Relaxed structures: amorphous Zn59Si28Ga13 oxide

A learned potential made each cell by melting and quenching, and DFT then relaxed it at 0 K.

A cell of the glass, with its volume free (Ga6O58Si12Zn25), relaxed in r2SCAN+rVV10:
101
Lattice="10.7802 0 0 0 10.7802 0 0 0 10.7802" pbc="T T T"
O 4.522 5.645 0.074
O 9.682 0.577 0.186
Zn 9.635 4.15 0.394
Zn 9.441 9.364 0.374
O 3.335 2.031 0.516
O 2.082 5.275 0.69
O 3.256 10.147 0.692
Zn 6.668 3.674 0.794
Ga 5.946 6.717 0.816
O 0.164 8.293 0.874
O 5.703 0.791 0.968
Zn 0.396 6.448 1.04
O 8.367 3.048 1.183
Si 2.457 0.746 1.275
Si 3.459 8.643 1.261
Zn 6.365 9.858 1.269
O 5.054 8.397 1.486
Zn 3.344 4.078 1.656
O 8.033 9.248 1.693
Zn 9.134 1.486 1.82
O 5.2 3.466 2.085
O 10.414 5.072 2.117
O 1.095 0.445 2.175
Zn 0.704 9.319 2.375
O 6.273 6.231 2.538
O 2.544 8.391 2.555
O 3.374 0.984 2.711
Zn 5.184 1.635 2.756
Zn 5.222 4.87 3.438
O 3.318 5.031 3.382
O 9.227 0.599 3.523
O 10.073 2.892 3.533
Si 9.988 4.512 3.532
Zn 8.627 9.546 3.526
Zn 6.317 7.546 3.849
O 8.446 4.881 3.903
O 10.424 8.82 3.916
Zn 2.095 0.844 4.06
Zn 2.983 8.328 4.388
O 5.882 1.237 4.49
Si 9.935 1.625 4.569
Zn 2.075 5.695 4.556
O 0.242 5.009 4.723
O 7.168 9.079 4.676
O 6.262 3.807 4.99
O 4.72 8.036 5.043
O 0.673 1.399 5.13
O 2.425 10.015 5.177
Si 7.583 4.802 5.268
O 6.74 6.193 5.431
O 1.418 7.507 5.412
Si 10.682 8.23 5.404
Si 5.421 2.438 5.451
O 3.82 2.649 5.609
O 9.562 7.076 5.694
Ga 5.771 9.428 5.84
O 9.157 1.81 5.958
O 3.224 5.868 6.341
O 8.594 4.484 6.476
Ga 10.313 5.231 6.481
Zn 7.904 7.45 6.512
O 10.591 9.393 6.536
Zn 5.093 6.604 6.59
Zn 2.791 3.975 6.715
Si 2.915 10.122 6.688
O 4.53 10.522 6.679
Zn 7.644 1.439 6.932
Zn 0.61 1.889 7.024
O 5.895 2.154 7.017
O 0.803 3.834 7.214
O 6.277 8.287 7.224
Ga 2.1 6.998 7.382
O 2.399 0.667 7.512
Ga 4.171 1.565 7.729
O 0.361 6.435 7.672
O 2.642 8.848 7.738
O 7.85 10.559 7.774
Ga 9.647 10.109 7.908
O 5.732 5.655 8.249
O 3.442 3.159 8.336
O 8.206 6.535 8.292
O 10.561 0.849 8.479
Zn 7.162 9.074 8.8
O 2.59 5.917 8.959
Zn 4.762 4.273 9.116
Zn 0.914 4.468 9.131
Zn 9.918 7.053 9.103
Si 6.923 6.248 9.202
O 9.279 8.877 9.249
O 4.469 0.574 9.34
Zn 2.708 10.269 9.388
O 6.466 7.688 9.986
Si 0.058 1.278 10.061
O 5.628 2.84 10.101
O 0.162 2.882 10.178
O 10.423 5.573 10.174
O 1.499 0.587 10.461
Si 3.018 6.164 10.494
Si 4.797 1.563 10.618
O 7.13 5.403 10.598
O 2.964 7.768 10.762

A cell of the glass, with its volume free (Ga6O59Si12Zn26), relaxed in r2SCAN+rVV10:
103
Lattice="10.8392 0 0 0 10.8392 0 0 0 10.8392" pbc="T T T"
O 0.486 2.108 0.156
Zn 9.619 1.423 0.342
O 2.698 7.68 0.389
O 0.996 5.621 0.635
O 5.432 1.353 0.666
Si 2.548 6.101 0.73
Zn 7.772 6.576 0.786
Ga 4.215 10.798 0.912
Si 8.713 9.539 1
O 7.113 9.759 0.968
O 9.083 4.916 1.058
O 2.479 0.573 1.34
O 9.368 0.064 1.69
O 5.214 3.825 1.657
O 9.05 8.137 1.734
Zn 1.373 2.314 1.801
Si 5.578 2.28 2.013
Zn 10.693 5.079 2.098
O 3.105 6.137 2.292
Zn 2.961 8.137 2.317
Zn 6.188 8.636 2.329
O 4.401 9.481 2.25
O 6.646 6.76 2.445
O 7.156 2.26 2.452
O 1.273 8.94 2.865
O 1.117 3.785 2.973
Zn 5.672 5.166 2.981
Ga 1.914 10.637 2.989
O 4.636 1.622 3.12
Zn 10.387 8.23 3.194
Ga 9.719 0.586 3.413
O 0.66 1.061 3.443
Zn 2.663 4.828 3.627
O 10.069 6.292 3.576
O 9.351 2.386 3.73
Si 7.811 2.957 3.758
O 7.568 4.539 3.812
Zn 8.045 6.443 3.876
Zn 4.988 10.805 3.928
O 6.56 9.72 3.973
O 9.285 9.855 4.232
O 4.442 4.524 4.36
O 3.074 10.603 4.433
Zn 0.31 2.878 4.557
O 7.161 2.177 5.023
Si 7.832 9.45 4.958
O 1.733 5.413 5.216
Ga 10.753 5.81 5.231
O 7.988 7.851 5.228
O 2.479 8.319 5.839
Si 4.693 4.948 5.907
Si 2.745 9.904 5.87
O 10.377 4.134 5.996
O 4.817 6.534 5.995
O 1.551 2.46 6.112
O 10.578 7.2 6.329
O 7.634 10.358 6.276
O 6.092 4.199 6.372
Si 6.583 2.613 6.452
O 4.199 9.915 6.645
O 1.522 10.71 6.575
Ga 1.701 4.259 6.666
O 5.365 1.623 6.828
Ga 4.215 7.983 6.932
O 3.617 4.246 6.965
Zn 8.911 7.671 7.097
Si 1.193 1.312 7.242
Zn 5.93 10.555 7.315
Zn 1.291 7.352 7.378
O 7.753 2.758 7.583
Zn 9.633 3.326 7.617
O 10.453 1.447 7.679
Zn 8.779 0.181 7.783
O 7.705 6.425 7.92
O 9.727 9.338 7.913
Zn 4.01 2.437 8.035
O 5.817 8.407 7.962
O 1.454 5.228 8.187
Zn 6.771 4.525 8.331
O 3.005 7.561 8.291
O 2.266 1.633 8.455
Zn 3.361 5.647 8.72
Si 6.456 7.095 8.72
O 5.322 5.922 8.786
O 7.089 0.134 8.903
O 5.365 3.12 9.199
O 9.627 4.314 9.331
O 0.073 7.488 9.264
Si 10.54 9.045 9.294
O 1.109 9.878 9.513
Zn 0.216 5.597 9.666
Zn 2.844 8.85 9.723
Zn 6.543 1.727 9.815
Zn 6.257 9.542 9.993
Zn 1.542 0.802 10.132
O 4.326 10.04 10.098
O 6.911 7.65 10.191
O 7.169 4.878 10.326
O 9.481 9.635 10.412
O 8.214 2.511 10.643
Si 8.578 4.105 10.574
Zn 5.2 4.419 10.637
O 3.401 5.123 10.609

A cell of the glass, with its volume free (Ga6O59Si12Zn26), relaxed in r2SCAN+rVV10:
103
Lattice="10.732 0 0 0 10.732 0 0 0 10.732" pbc="T T T"
Si 1.949 6.808 0.097
O 2.794 0.014 0.184
Zn 1.815 3.42 0.164
O 10.538 10.04 0.253
O 9.405 3.976 0.375
O 3.525 6.465 0.483
O 5.955 3.604 0.668
Si 4.039 0.601 1.076
Zn 1.47 9.768 1.246
O 1.317 7.662 1.34
Zn 8.886 10.321 1.326
Zn 10.064 7.793 1.474
O 0.869 3.513 1.821
Si 9.955 3.511 1.813
O 8.392 6.851 1.798
O 4.83 10.108 1.826
O 5.908 6.191 2.093
O 3.535 1.652 2.197
O 9.497 1.98 2.205
Ga 5.598 4.358 2.219
O 7.322 0.304 2.255
Zn 3.978 6.663 2.452
Si 7.153 6.998 2.795
O 9.801 9.258 2.799
Si 6.148 10.041 2.766
O 6.643 8.521 2.868
O 9.389 4.476 3.008
Zn 7.641 2.009 3.051
Zn 2.239 3.877 3.093
O 3.984 4.604 3.068
O 1.475 10.288 3.124
O 6.493 3.515 3.625
O 3.524 7.919 3.717
Zn 2.705 1.014 3.869
Si 0.189 9.64 3.92
Zn 10.462 1.864 4.024
Zn 10.497 5.534 4.077
O 1.589 5.435 4.28
O 7.383 6.398 4.305
O 5.773 10.468 4.303
O 1.477 2.548 4.452
O 8.688 2.36 4.725
Zn 7.981 4.462 4.688
Zn 4.863 3.5 4.764
Zn 2.074 7.265 4.77
O 0.432 8.336 4.883
Zn 4.148 9.222 4.884
O 10.423 0.089 4.968
O 4.199 1.81 5.265
O 8.096 8.799 5.584
Zn 1.762 4.019 5.717
O 9.653 5.065 5.738
O 2.834 10.476 5.664
Ga 6.875 10.134 5.809
Ga 6.971 7.286 5.958
O 3.765 4.37 6.116
Si 8.381 2.278 6.322
O 5.58 8.725 6.265
Si 3.594 0.947 6.486
O 5.711 5.997 6.501
O 3.065 6.983 6.487
Zn 9.789 8.568 6.465
O 7.367 1.008 6.559
Zn 0.323 0.411 6.742
O 7.546 3.627 6.675
Si 4.149 5.814 6.792
O 9.819 2.021 7.067
Si 9.513 5.832 7.162
O 8.05 6.508 7.285
O 10.647 6.991 7.264
O 4.658 0.292 7.546
O 2.612 1.811 7.481
O 1.478 4.483 7.558
Zn 1.699 6.468 7.86
Ga 5.065 9.259 8.015
Zn 6.82 4.82 8.102
Zn 0.102 3.249 8.163
Zn 3.16 3.611 8.182
O 9.241 9.182 8.3
O 6.755 9.915 8.344
Zn 6.552 1.228 8.403
O 3.976 5.516 8.417
O 0.83 10.467 8.387
O 9.602 4.804 8.454
O 5.857 2.967 8.836
Zn 2.225 0.793 9.21
Si 8.102 9.851 9.243
Zn 0.127 8.761 9.342
O 1.741 7.619 9.437
O 4.463 8.325 9.353
O 8.373 0.721 9.521
O 0.833 2.275 9.677
O 6.498 6.023 9.672
Zn 10.282 0.861 9.764
Ga 4.763 6.598 9.76
O 3.556 3.282 10.096
Ga 10.102 5.354 10.173
Si 5.119 2.826 10.287
O 9.743 7.12 10.308
O 1.23 5.342 10.544
Zn 7.76 7.15 10.556
O 5.078 1.235 10.695
O 7.838 9.115 10.67

A cell of the glass, with its volume free (Ga4O57Si13Zn25), relaxed in r2SCAN+rVV10:
99
Lattice="10.8703 0 0 0 10.8703 0 0 0 10.8703" pbc="T T T"
O 7.632 9.869 0.013
O 10.213 8.97 0.079
O 4.94 1.875 0.272
O 8.067 6.875 0.325
Zn 6.366 5.931 0.455
Si 0.323 7.765 0.454
O 7.676 2.151 0.634
O 4.37 7.057 0.638
Si 1.348 2.541 1.052
O 1.025 4.153 1.131
O 3.46 10.161 1.072
O 1.698 8.251 1.185
O 10.751 1.817 1.268
Zn 8.816 9.927 1.413
Zn 4.066 1.1 1.728
Si 8.835 6.468 1.69
O 10.454 6.899 1.676
Zn 9.047 2.902 1.802
O 8.865 4.895 2.056
Si 2.624 9.221 2.116
O 2.277 1.964 2.305
Ga 3.986 6.55 2.296
Zn 0.321 0.419 2.481
Zn 0.658 5.397 2.489
O 5.624 5.702 2.561
O 2.689 5.401 2.907
O 8.253 7.255 3.002
O 3.519 8.2 3.042
O 9.643 10.331 2.976
O 1.795 10.173 3.146
O 4.607 1.103 3.622
O 9.633 2.679 3.738
O 7.238 0.907 4.141
Zn 8.805 5.623 4.138
Zn 7.115 8.333 4.108
Zn 2.949 1.921 4.164
Si 5.837 5.468 4.182
O 5.712 9.639 4.192
O 10.75 5.516 4.255
Si 5.781 0.364 4.499
Si 2.955 5.035 4.51
O 7.166 4.68 4.639
Zn 0.118 3.614 4.693
O 4.524 4.633 4.702
O 2.161 3.63 4.822
O 5.767 6.978 4.79
Zn 9.665 9.86 4.802
Zn 4.36 8.315 4.893
Ga 8.552 1.849 4.951
Zn 1.765 10.01 5.154
O 2.541 6.359 5.305
Zn 0.646 6.899 5.373
O 0.318 8.832 5.418
O 8.284 8.827 5.643
O 2.462 0.884 5.815
O 9.645 0.666 5.953
O 5.438 0.601 6.133
O 8.572 6.275 6.093
O 3.302 9.183 6.254
O 7.794 2.732 6.379
O 0.205 3.115 6.537
Ga 7.793 4.557 6.645
Zn 2.023 2.615 6.815
Si 8.212 7.703 6.788
Ga 3.805 0.046 6.896
O 4.28 6.398 7.285
Zn 2.728 7.543 7.343
O 6.676 7.751 7.325
Zn 6.744 1.44 7.413
O 0.864 7.054 7.357
Zn 0.087 8.78 7.495
Si 9.656 0.565 7.624
O 6.329 5.033 7.639
O 3.599 2.804 7.793
O 9.218 4.578 7.924
Si 5.784 6.536 7.85
Si 10.378 3.428 7.987
Zn 4.116 4.545 7.976
O 8.157 0.1 8.084
O 9.146 7.853 8.146
O 0.012 10.504 8.057
O 9.852 1.979 8.464
Zn 10.516 6.079 8.526
O 3.82 0.157 8.698
O 0.632 4.203 8.82
O 6.537 2.047 9.206
O 3.201 8.082 9.311
O 5.589 6.834 9.45
Zn 3.681 1.942 9.565
O 3.342 5.392 9.659
Zn 8.529 8.483 9.904
Zn 7.768 0.65 9.976
Si 4.003 6.835 9.96
Zn 3.494 9.808 10.064
O 0.587 6.665 10.185
Zn 1.618 4.84 10.293
O 2.077 2.286 10.535
Si 6.319 2.688 10.711
O 6.036 4.24 10.722

A cell of the glass, with its volume free (Ga6O59Si12Zn26), relaxed in r2SCAN+rVV10:
103
Lattice="10.9111 0 0 0 10.9111 0 0 0 10.9111" pbc="T T T"
O 0.329 1.913 0.245
Zn 0.71 6.229 0.222
Zn 4.785 3.406 0.618
O 1.765 10.64 0.556
Si 5.037 0.406 0.795
Si 7.573 4.902 0.88
O 9.081 4.308 0.954
O 2.946 3.459 1.216
Zn 8.787 7.915 1.272
O 6.503 0.299 1.446
O 6.535 3.786 1.533
Zn 7.504 2.006 1.577
O 10.582 7.03 1.613
Zn 4.248 7.056 1.569
O 2.426 5.994 1.662
O 7.478 6.305 1.703
O 3.145 8.626 1.767
O 3.932 0.595 1.961
Si 2.312 4.486 2.306
Ga 2.556 10.371 2.313
Zn 10.013 5.304 2.441
O 0.705 4.158 2.483
Zn 1.471 7.591 2.544
Zn 7.419 10.302 2.859
O 8.765 8.931 2.968
O 8.395 1.211 3.142
O 4.892 6.572 3.333
O 1.247 9.448 3.292
Zn 6.81 5.623 3.571
Zn 10.369 9.766 3.685
O 2.969 4.308 3.76
Zn 0.574 2.944 3.935
O 5.901 9.879 3.92
O 8.977 5.674 3.974
O 1.141 1.196 4.097
Ga 3.584 5.837 4.544
Zn 8.62 7.529 4.459
O 2 6.979 4.561
Zn 5.448 8.161 4.576
Si 8.849 1.528 4.661
O 3.271 10.844 4.659
Ga 5.076 0.276 4.843
O 9.783 2.838 4.812
O 5.102 2.071 4.973
O 6.659 4.167 5.04
Zn 2.403 8.845 5.031
O 9.519 0.058 5.12
O 6.884 7.004 5.142
Si 1.925 0.605 5.359
O 10.02 8.488 5.49
Zn 9.359 4.66 5.601
O 7.611 1.727 5.677
Si 6.316 2.747 5.766
O 4.578 5.585 6.045
Zn 0.529 6.924 6.03
O 4.081 8.527 5.999
O 1.347 10.16 6.076
Si 9.343 9.773 6.302
O 0.191 5.103 6.393
Ga 6.501 5.617 6.383
O 7.763 9.412 6.465
O 2.065 1.664 6.606
O 5.604 10.828 6.633
O 8.16 5.15 7.039
Zn 4.386 7.111 7.247
O 6.198 2.927 7.436
Zn 4.01 9.888 7.471
Si 6.709 10.046 7.509
O 9.799 10.274 7.725
O 0.641 7.84 7.764
Zn 0.715 9.891 7.914
Zn 7.954 3.568 8.094
Si 2.442 1.52 8.194
Zn 10.879 4.577 8.171
O 5.868 6.215 8.199
O 2.857 6.474 8.225
O 3.836 0.746 8.327
O 5.858 8.908 8.342
O 7.215 0.159 8.685
O 9.653 3.269 8.736
Si 1.908 7.675 8.738
O 2.73 9.104 8.668
Zn 5.586 1.554 8.756
O 2.481 2.938 8.923
O 1.271 0.626 9.003
Zn 2.904 4.782 9.004
Si 5.715 5.802 9.737
O 0.98 4.861 9.87
O 4.561 4.713 10.052
Ga 8.482 10.786 10.118
O 7.143 5.148 10.222
Ga 6.11 8.788 10.193
O 1.618 7.685 10.318
O 10.256 10.4 10.432
Si 0.624 0.436 10.567
Zn 9.63 2.889 10.581
O 5.08 1.691 10.677
Zn 1.638 3.203 10.731
O 5.336 7.133 10.683
Zn 2.91 9.186 10.74
O 8.256 1.572 10.779
O 7.829 9.072 10.784
O 4.795 9.948 10.803

A cell of the glass, with its volume free (Ga6O59Si12Zn26), relaxed in r2SCAN+rVV10:
103
Lattice="10.8922 0 0 0 10.8922 0 0 0 10.8922" pbc="T T T"
O 9.317 7.585 0.04
O 2.032 0.516 0.312
Ga 4.11 3.875 0.323
Zn 1.383 2.326 0.387
O 10.255 2.469 0.393
Zn 6.093 6.574 0.643
O 7.882 3.003 0.656
Si 9.158 6.142 0.721
Si 6.474 10.869 1.081
O 2.506 3.635 1.175
Zn 9.44 9.417 1.16
Zn 2.408 9.669 1.23
O 5.394 4.712 1.285
O 8.038 0.201 1.462
O 6.198 9.327 1.463
Ga 8.964 1.767 1.613
O 7.763 6.084 1.563
O 1.153 8.287 1.643
O 10.359 5.672 1.758
O 5.472 1.036 1.871
Zn 1.319 6.393 1.877
Zn 7.15 4.255 2.011
O 4.876 7.186 1.994
Si 5.171 8.659 2.554
O 3.797 9.529 2.636
O 9.451 8.881 2.907
O 2.701 5.673 3.047
Zn 2.595 3.668 3.121
Zn 4.747 5.498 3.059
Si 5.093 1.661 3.337
Ga 0.328 8.691 3.282
O 9.105 2.016 3.397
O 4.521 3.172 3.371
Zn 9.948 5.616 3.736
O 7.555 4.025 3.901
Zn 7.906 8.411 3.943
O 5.998 8.636 3.947
O 1.232 10.162 3.887
O 3.966 0.788 4.093
O 0.557 7.034 4.147
O 6.525 1.568 4.152
Ga 3.04 10.02 4.335
Si 7.901 2.499 4.379
O 1.718 2.587 4.452
Ga 2.359 6.77 4.58
O 8.644 6.655 4.702
O 5.394 5.815 4.855
O 10.522 4.17 4.988
O 3.333 8.267 5.006
Si 0.378 2.77 5.355
Zn 7.286 5.398 5.373
Zn 3.242 1.906 5.556
Zn 5.137 7.737 5.581
O 8.48 9.361 5.551
O 10.5 1.407 5.719
Zn 0.481 10.603 5.735
O 2.487 5.494 5.851
Zn 9.733 7.686 5.945
O 7.995 2.34 6.003
O 2.541 0.019 6.145
Zn 4.3 4.841 6.171
Zn 6.555 1.1 6.361
Zn 0.749 5.22 6.429
O 0.257 8.88 6.403
O 5.052 0.104 6.505
O 4.127 3.04 6.843
O 0.996 3.207 6.898
O 6.301 8.513 6.9
Si 7.702 9.342 6.956
O 7.614 5.333 7.281
Si 3.717 10.679 7.295
O 4.746 6.25 7.437
Zn 9.13 1.365 7.476
O 10.622 6.364 7.494
O 7.744 10.859 7.567
O 3.647 9.189 7.941
Zn 6.766 6.898 7.958
Zn 0.651 7.963 7.971
O 8.511 8.269 7.963
Zn 9.224 5.252 8.2
O 0.053 1.166 8.412
Si 0.622 2.677 8.403
O 3.442 0.836 8.509
Ga 3.674 2.775 8.606
O 10.355 3.679 8.97
Si 4.387 6.159 8.992
O 8.253 2.487 9.137
O 1.922 2.883 9.329
O 1.408 9.02 9.323
O 3.103 7.074 9.418
Si 3.013 8.696 9.358
O 3.971 4.653 9.465
Zn 9.235 8.924 9.488
O 5.764 6.704 9.7
Zn 0.712 10.824 9.849
Zn 6.641 2.01 9.987
O 4.699 2.397 10.201
Si 9.174 3.315 10.249
O 6.128 0.207 10.422
Zn 4.02 0.439 10.401
O 9.017 5.003 10.387
O 9.881 10.316 10.488
O 3.711 9.386 10.623
